Relaxed point defects in CsIn2F7 (Cmmm)

Each is one defect in a periodic cell, named by the atoms that it adds and removes. Nearby atoms may have rearranged, and its site needn't be the most stable one. Unless it was free, the lattice is the bulk crystal's, which may come from another functional.

Sn in place of one In atom (Cs6F42In11Sn, charge +1), relaxed in r2SCAN:
60
Lattice="-3.3247 5.6563 8.4293 -3.3247 -5.6563 8.4293 6.6493 0 8.4293" pbc="T T T"
Cs -0.007 -0.05 2.121
F -1.268 -1.694 4.247
F -1.25 1.696 4.167
Cs 0.031 0.019 6.296
F -2.116 -3.885 8.442
In 0.031 -3.52 8.43
Sn -3.324 -2.153 8.428
F -1.344 -1.67 8.419
F 1.232 -1.697 8.427
F -3.325 -0.115 8.439
F 3.355 0.012 8.426
F -1.29 1.664 8.429
F 1.234 1.687 8.429
In -3.325 2.163 8.429
In -0.001 3.504 8.433
F -2.061 3.964 8.433
F -3.329 -2.21 10.433
F -0.022 -3.402 10.523
F 3.317 -2.23 10.53
F -3.35 2.204 10.533
F 3.369 2.23 10.518
F 0.005 3.426 10.532
Cs 0.036 0.012 10.553
F 0 -5.65 12.641
F -2.072 -3.957 12.606
In 0 -3.507 12.642
In -3.325 -2.151 12.647
In 3.325 -2.15 12.639
F -1.266 -1.691 12.6
F -3.332 -0.013 12.604
F -1.263 1.687 12.641
F 1.262 1.686 12.643
In -3.326 2.14 12.647
In 3.325 2.14 12.639
In 0 3.508 12.642
F -2.072 3.957 12.646
F 2.072 3.958 12.639
F 2.072 -3.957 12.676
F 1.265 -1.692 12.686
F 3.331 -0.013 12.682
Cs -0.041 0.013 14.731
F 0.021 -3.41 14.762
F -3.314 -2.229 14.756
F -3.367 2.229 14.768
F 3.347 2.201 14.754
F -0.006 3.427 14.753
F 3.326 -2.212 14.852
F 2.118 -3.884 16.853
In -0.031 -3.52 16.855
F -1.232 -1.697 16.861
F 1.343 -1.672 16.851
F -3.353 0.012 16.86
F -1.234 1.687 16.859
F 1.289 1.663 16.853
In 0.001 3.504 16.853
F 2.061 3.965 16.852
Cs -0.024 0.019 18.988
F 1.268 -1.695 21.041
F 1.249 1.695 21.121
Cs 0.004 -0.048 23.166

Sn in place of one In atom (Cs6F42In11Sn, charge -1), relaxed in r2SCAN:
60
Lattice="-3.3247 5.6563 8.4293 -3.3247 -5.6563 8.4293 6.6493 0 8.4293" pbc="T T T"
Cs 0.141 0.11 2.168
F -1.224 -1.698 4.135
F -1.249 1.694 4.443
Cs 0.08 -0.128 6.394
F 3.161 -0.042 8.035
F -1.252 1.793 8.192
F -1.955 -4.14 8.288
In 0.036 -3.564 8.431
F -1.096 -1.763 8.374
In -0.013 3.541 8.426
F -2.064 4.067 8.501
F 1.207 1.68 8.552
F 1.309 -1.757 8.738
F 3.428 -2.17 10.496
Cs -0.342 0.022 10.548
F 3.276 1.853 10.549
F -3.109 2.227 10.507
F -0.035 3.309 10.531
F -0.083 -3.51 10.565
F -2.986 -2.493 10.746
F 1.264 -1.68 12.387
F -3.284 -0.002 12.423
F 2.068 3.949 12.512
F 2.058 -3.964 12.586
In 3.34 -2.144 12.575
F 1.263 1.664 12.574
In -3.313 2.126 12.613
In 3.339 2.137 12.622
In 0.014 3.474 12.631
F -2.042 3.946 12.626
In 0.005 -3.489 12.661
In -3.313 -2.134 12.728
F -1.242 1.671 12.825
F -2.036 -3.96 12.947
F -1.223 -1.671 12.869
F 3.333 0 12.864
F 3.2 -2.348 14.604
F 0.202 -3.386 14.748
F -3.353 2.204 14.717
F 3.169 2.494 14.703
F 0.15 3.435 14.72
F -3.578 -1.841 14.771
Cs 0.479 -0.079 14.788
F -1.319 -1.745 16.513
F -1.236 1.696 16.527
F 3.308 0.23 16.565
In 3.322 2.28 16.819
In 0.008 3.529 16.82
F 1.965 -4.156 16.902
In -0.044 -3.589 16.853
Sn 3.307 -2.159 16.893
F 2.06 4.068 16.909
F 1.249 1.77 16.997
F 1.022 -1.804 17.236
F -3.164 -0.024 17.262
Cs -0.292 0.06 18.868
F 1.258 -1.718 20.836
F -3.321 -0.017 21.029
F 1.274 1.664 20.961
Cs -0.066 0.014 23.113

Sn in place of one In atom (Cs6F42In11Sn, atomic moments summing to 0.9 μB), relaxed in r2SCAN:
60
Lattice="-3.3247 5.6563 8.4293 -3.3247 -5.6563 8.4293 6.6493 0 8.4293" pbc="T T T"
Cs -0.006 -0.002 2.122
F -1.254 -1.69 4.197
F -1.259 1.688 4.22
Cs 0.019 -0.003 6.316
F -2.037 -3.991 8.442
In 0.029 -3.523 8.429
Sn -3.325 -2.131 8.428
F -1.213 -1.69 8.421
F 1.272 -1.702 8.43
F -3.32 0.034 8.438
F 3.306 -0.01 8.426
F -1.263 1.7 8.427
F 1.237 1.676 8.437
In -3.324 2.183 8.429
In -0.008 3.504 8.438
F -2.067 3.988 8.439
F 0.011 -3.429 10.535
F 3.33 -2.237 10.52
Cs 0.019 0 10.543
F -3.33 2.249 10.536
F 3.316 2.227 10.536
F -0.001 3.425 10.539
F -3.331 -2.226 10.57
F 2.064 -3.971 12.624
In -0.001 -3.51 12.643
In 3.324 -2.149 12.616
F -1.256 -1.692 12.645
F 1.254 -1.692 12.642
F 3.322 0.002 12.615
F -1.257 1.689 12.627
In -3.325 2.15 12.642
In 3.323 2.149 12.644
In -0.001 3.505 12.643
F 2.063 3.966 12.633
F 0 5.653 12.645
F -2.065 -3.972 12.658
In -3.326 -2.149 12.669
F -3.323 0.002 12.662
F 1.256 1.689 12.655
F -2.065 3.967 12.653
F 3.329 -2.227 14.715
Cs -0.025 0.003 14.743
F 3.327 2.242 14.75
F 0 3.419 14.747
F -0.013 -3.432 14.75
F -3.324 -2.235 14.765
F -3.313 2.221 14.75
F 2.037 -3.987 16.848
In 0.008 3.502 16.847
F 2.067 3.987 16.844
In -0.029 -3.523 16.857
F -1.272 -1.701 16.856
F 1.213 -1.69 16.858
F -3.303 -0.008 16.856
F -1.236 1.677 16.855
F 1.264 1.697 16.857
Cs -0.008 -0.004 18.969
F 1.252 -1.69 21.093
F 1.258 1.686 21.067
Cs 0 0.002 23.165
